Relaxed structures: P-6m2 GaSe(0001) on R-3m Bi2Se3(0001)

4 cells of GaSe(0001) on 3 of Bi2Se3(0001), with [11-20] along [10-10]; the film is strained by −4.5% and −4.5% in the plane and +2.7% along its normal. The learned potential PET-MAD placed the film on the substrate, for up to three pairs of terminations. DFT then relaxed up to 6 Å on each side of the interface, with the rest of the substrate held and the rest of the film rigid, and the same atoms of each slab alone.

The interface (18 Bi, 32 Ga and 59 Se atoms), relaxed in r2SCAN+rVV10:
109
Lattice="0 7.1838 0 -6.2213 -3.5919 0 0 0 76.8" pbc="T T F"
Se -6.213 -3.585 8.751
Se -4.139 0.007 8.751
Se -2.066 3.599 8.751
Bi -4.141 -2.388 10.29
Bi -6.215 1.204 10.29
Bi -2.067 1.204 10.29
Se -6.216 -1.194 12.226
Se -2.069 -1.194 12.226
Se -4.143 2.398 12.226
Bi -4.148 0 14.145
Bi 0 0 14.145
Bi -2.074 3.592 14.145
Se -4.148 -2.395 15.704
Se -2.074 1.197 15.704
Se 0 4.789 15.704
Se -2.074 -1.197 18.451
Se -4.148 2.395 18.451
Se 0 2.395 18.451
Bi -4.148 0 20.009
Bi 0 0 20.009
Bi -2.074 3.592 20.009
Se -4.148 -2.395 21.945
Se -2.074 1.197 21.945
Se 0 4.789 21.945
Bi -2.074 -1.197 23.88
Bi -4.148 2.395 23.88
Bi 0 2.395 23.88
Se -4.148 0 25.439
Se 0 0 25.439
Se -2.074 3.592 25.439
Se -4.148 -2.395 28.186
Se -2.074 1.197 28.186
Se 0 4.789 28.186
Bi -2.074 -1.197 29.744
Bi -4.148 2.395 29.744
Bi 0 2.395 29.744
Se -4.15 0.003 31.665
Se -2.074 3.586 31.665
Se -0.006 7.18 31.674
Bi -4.154 -2.396 33.585
Bi -2.077 1.189 33.594
Bi -0.009 4.787 33.592
Se -6.219 -1.217 35.136
Se -4.167 2.404 35.127
Se -2.072 5.985 35.145
Se -3.385 -1.904 38.486
Se -0.256 -0.096 38.467
Se -3.353 1.685 38.507
Se -0.264 3.517 38.5
Ga -5.457 -1.89 39.713
Ga -2.321 -0.119 39.717
Ga -5.437 1.714 39.724
Ga -2.335 3.497 39.733
Ga -5.439 -1.896 42.14
Ga -2.324 -0.103 42.143
Ga -5.437 1.7 42.146
Ga -2.327 3.494 42.151
Se -3.363 -1.895 43.374
Se -0.252 -0.099 43.374
Se -3.363 1.697 43.374
Se -0.252 3.493 43.374
Se -5.433 -1.892 46.716
Se -2.322 -0.096 46.716
Se -5.433 1.7 46.716
Se -2.322 3.496 46.716
Ga -4.396 -0.096 47.947
Ga -1.286 1.7 47.947
Ga -4.396 3.496 47.947
Ga -1.286 5.292 47.947
Ga -4.399 -0.098 50.371
Ga -1.288 1.698 50.371
Ga -4.399 3.494 50.371
Ga -1.288 5.29 50.371
Se -5.436 -1.893 51.603
Se -2.326 -0.097 51.603
Se -5.436 1.699 51.603
Se -2.326 3.495 51.603
Se -3.36 -1.891 54.945
Se -0.249 -0.095 54.945
Se -3.36 1.701 54.945
Se -0.249 3.497 54.945
Ga -5.433 -1.891 56.177
Ga -2.323 -0.095 56.177
Ga -5.433 1.701 56.177
Ga -2.323 3.497 56.177
Ga -5.436 -1.895 58.602
Ga -2.326 -0.099 58.602
Ga -5.436 1.697 58.602
Ga -2.326 3.493 58.602
Se -3.363 -1.895 59.835
Se -0.252 -0.099 59.835
Se -3.363 1.697 59.835
Se -0.252 3.493 59.835
Se -5.433 -1.892 63.176
Se -2.322 -0.096 63.176
Se -5.433 1.7 63.176
Se -2.322 3.496 63.176
Ga -4.395 -0.096 64.411
Ga -1.285 1.7 64.411
Ga -4.395 3.496 64.411
Ga -1.285 5.292 64.411
Ga -4.405 -0.097 66.841
Ga -1.294 1.699 66.841
Ga -4.405 3.495 66.841
Ga -1.294 5.291 66.841
Se -5.441 -1.892 68.075
Se -2.331 -0.096 68.075
Se -5.441 1.7 68.075
Se -2.331 3.496 68.075

The strained slab of P-6m2 GaSe(0001) alone (32 Ga and 32 Se atoms), relaxed in r2SCAN+rVV10:
64
Lattice="0 7.1838 0 -6.2213 -3.5919 0 0 0 43.2" pbc="T T F"
Se -3.368 -1.897 6.802
Se -0.259 -0.101 6.802
Se -3.368 1.695 6.801
Se -0.257 3.492 6.801
Ga -5.443 -1.898 8.035
Ga -2.332 -0.102 8.035
Ga -5.442 1.695 8.035
Ga -2.332 3.49 8.036
Ga -5.433 -1.897 10.465
Ga -2.323 -0.101 10.465
Ga -5.434 1.696 10.465
Ga -2.323 3.491 10.467
Se -3.36 -1.895 11.698
Se -0.25 -0.1 11.698
Se -3.36 1.696 11.698
Se -0.25 3.492 11.698
Se -5.43 -1.892 15.039
Se -2.32 -0.096 15.039
Se -5.43 1.7 15.039
Se -2.32 3.496 15.039
Ga -4.394 -0.097 16.271
Ga -1.283 1.699 16.271
Ga -4.394 3.495 16.271
Ga -1.283 5.291 16.271
Ga -4.396 -0.099 18.694
Ga -1.286 1.697 18.694
Ga -4.396 3.493 18.694
Ga -1.286 5.289 18.694
Se -5.434 -1.894 19.926
Se -2.323 -0.098 19.926
Se -5.434 1.698 19.926
Se -2.323 3.494 19.926
Se -3.357 -1.892 23.269
Se -0.246 -0.096 23.269
Se -3.357 1.7 23.269
Se -0.246 3.496 23.269
Ga -5.431 -1.892 24.501
Ga -2.32 -0.096 24.501
Ga -5.431 1.7 24.501
Ga -2.32 3.496 24.501
Ga -5.434 -1.896 26.926
Ga -2.323 -0.1 26.926
Ga -5.434 1.696 26.926
Ga -2.323 3.492 26.926
Se -3.36 -1.895 28.159
Se -0.25 -0.1 28.159
Se -3.36 1.696 28.159
Se -0.25 3.492 28.159
Se -5.43 -1.892 31.5
Se -2.32 -0.096 31.5
Se -5.43 1.7 31.5
Se -2.32 3.496 31.5
Ga -4.393 -0.097 32.734
Ga -1.282 1.699 32.734
Ga -4.393 3.495 32.734
Ga -1.282 5.291 32.734
Ga -4.402 -0.098 35.165
Ga -1.292 1.698 35.165
Ga -4.402 3.494 35.165
Ga -1.292 5.29 35.165
Se -5.439 -1.892 36.399
Se -2.328 -0.097 36.399
Se -5.439 1.699 36.399
Se -2.328 3.495 36.399

The interface (18 Bi, 32 Ga and 59 Se atoms), relaxed in r2SCAN+rVV10:
109
Lattice="0 7.1838 0 -6.2213 -3.5919 0 0 0 76.8" pbc="T T F"
Se -6.213 -3.585 8.752
Se -4.139 0.007 8.752
Se -2.066 3.599 8.752
Bi -4.141 -2.388 10.291
Bi -6.215 1.204 10.291
Bi -2.067 1.204 10.291
Se -6.216 -1.194 12.227
Se -2.069 -1.194 12.227
Se -4.143 2.398 12.227
Bi -4.148 0 14.146
Bi 0 0 14.146
Bi -2.074 3.592 14.146
Se -4.148 -2.395 15.705
Se -2.074 1.197 15.705
Se 0 4.789 15.705
Se -2.074 -1.197 18.452
Se -4.148 2.395 18.452
Se 0 2.395 18.452
Bi -4.148 0 20.011
Bi 0 0 20.011
Bi -2.074 3.592 20.011
Se -4.148 -2.395 21.946
Se -2.074 1.197 21.946
Se 0 4.789 21.946
Bi -2.074 -1.197 23.882
Bi -4.148 2.395 23.882
Bi 0 2.395 23.882
Se -4.148 0 25.44
Se 0 0 25.44
Se -2.074 3.592 25.44
Se -4.148 -2.395 28.187
Se -2.074 1.197 28.187
Se 0 4.789 28.187
Bi -2.074 -1.197 29.746
Bi -4.148 2.395 29.746
Bi 0 2.395 29.746
Se -4.155 -0.003 31.668
Se -6.212 3.584 31.667
Se -2.072 3.598 31.675
Bi -2.071 1.192 33.583
Bi -4.145 4.789 33.597
Bi -0.005 4.784 33.601
Se -2.077 -1.196 35.149
Se -4.123 2.391 35.125
Se -0.019 2.388 35.142
Se -4.898 -1.284 38.489
Se -1.808 0.526 38.472
Se -4.941 2.308 38.517
Se -1.81 4.097 38.469
Ga -3.874 0.516 39.721
Ga -0.761 2.312 39.709
Ga -3.874 4.102 39.724
Ga -0.801 5.901 39.719
Ga -3.877 0.513 42.143
Ga -0.768 2.31 42.137
Ga -3.877 4.105 42.145
Ga -0.775 5.902 42.142
Se -4.917 -1.282 43.372
Se -1.806 0.514 43.372
Se -4.917 2.31 43.372
Se -1.806 4.106 43.372
Se -5.95 -3.076 46.715
Se -2.84 -1.28 46.715
Se -5.95 0.516 46.715
Se -2.84 2.312 46.715
Ga -4.913 -1.28 47.947
Ga -1.803 0.516 47.947
Ga -4.913 2.312 47.947
Ga -1.803 4.108 47.947
Ga -4.916 -1.284 50.372
Ga -1.806 0.512 50.372
Ga -4.916 2.307 50.372
Ga -1.806 4.104 50.372
Se -5.954 -3.08 51.605
Se -2.843 -1.284 51.605
Se -5.954 0.512 51.605
Se -2.843 2.308 51.605
Se -4.913 -1.281 54.946
Se -1.802 0.515 54.946
Se -4.913 2.311 54.946
Se -1.802 4.107 54.946
Ga -3.876 0.515 56.178
Ga -0.766 2.311 56.178
Ga -3.876 4.107 56.178
Ga -0.766 5.903 56.178
Ga -3.879 0.513 58.601
Ga -0.768 2.309 58.601
Ga -3.879 4.105 58.601
Ga -0.768 5.901 58.601
Se -4.917 -1.282 59.833
Se -1.806 0.514 59.833
Se -4.917 2.31 59.833
Se -1.806 4.106 59.833
Se -5.95 -3.076 63.176
Se -2.84 -1.28 63.176
Se -5.95 0.516 63.176
Se -2.84 2.312 63.176
Ga -4.913 -1.28 64.408
Ga -1.802 0.515 64.408
Ga -4.913 2.311 64.408
Ga -1.802 4.107 64.408
Ga -4.922 -1.281 66.838
Ga -1.812 0.515 66.838
Ga -4.922 2.311 66.838
Ga -1.812 4.107 66.838
Se -5.959 -3.075 68.072
Se -2.848 -1.28 68.072
Se -5.959 0.516 68.072
Se -2.848 2.312 68.072

The strained slab of P-6m2 GaSe(0001) alone (32 Ga and 32 Se atoms), relaxed in r2SCAN+rVV10:
64
Lattice="0 7.1838 0 -6.2213 -3.5919 0 0 0 43.2" pbc="T T F"
Se -4.917 -1.284 6.801
Se -1.805 0.513 6.803
Se -4.917 2.309 6.8
Se -1.807 4.106 6.801
Ga -3.88 0.512 8.035
Ga -0.77 2.309 8.036
Ga -3.88 4.103 8.035
Ga -0.769 5.9 8.036
Ga -3.871 0.513 10.465
Ga -0.759 2.309 10.465
Ga -3.87 4.105 10.465
Ga -0.759 5.901 10.466
Se -4.907 -1.282 11.7
Se -1.797 0.514 11.7
Se -4.907 2.31 11.7
Se -1.797 4.106 11.7
Se -5.941 -3.076 15.042
Se -2.83 -1.28 15.042
Se -5.941 0.516 15.042
Se -2.83 2.312 15.042
Ga -4.904 -1.28 16.274
Ga -1.794 0.516 16.274
Ga -4.904 2.312 16.274
Ga -1.794 4.108 16.274
Ga -4.907 -1.284 18.7
Ga -1.797 0.512 18.7
Ga -4.907 2.308 18.7
Ga -1.797 4.104 18.7
Se -5.945 -3.08 19.932
Se -2.834 -1.284 19.932
Se -5.945 0.512 19.932
Se -2.834 2.308 19.932
Se -4.904 -1.28 23.274
Se -1.793 0.515 23.274
Se -4.904 2.311 23.274
Se -1.793 4.107 23.274
Ga -3.867 0.515 24.505
Ga -0.757 2.311 24.505
Ga -3.867 4.107 24.505
Ga -0.757 5.903 24.505
Ga -3.87 0.513 26.928
Ga -0.759 2.309 26.928
Ga -3.87 4.105 26.928
Ga -0.759 5.901 26.928
Se -4.907 -1.282 28.161
Se -1.797 0.514 28.161
Se -4.907 2.31 28.161
Se -1.797 4.106 28.161
Se -5.941 -3.076 31.503
Se -2.83 -1.28 31.503
Se -5.941 0.516 31.503
Se -2.83 2.312 31.503
Ga -4.904 -1.28 32.736
Ga -1.793 0.516 32.736
Ga -4.904 2.312 32.736
Ga -1.793 4.108 32.736
Ga -4.913 -1.28 35.166
Ga -1.803 0.515 35.166
Ga -4.913 2.311 35.166
Ga -1.803 4.107 35.166
Se -5.95 -3.075 36.4
Se -2.839 -1.279 36.4
Se -5.95 0.517 36.4
Se -2.839 2.313 36.4
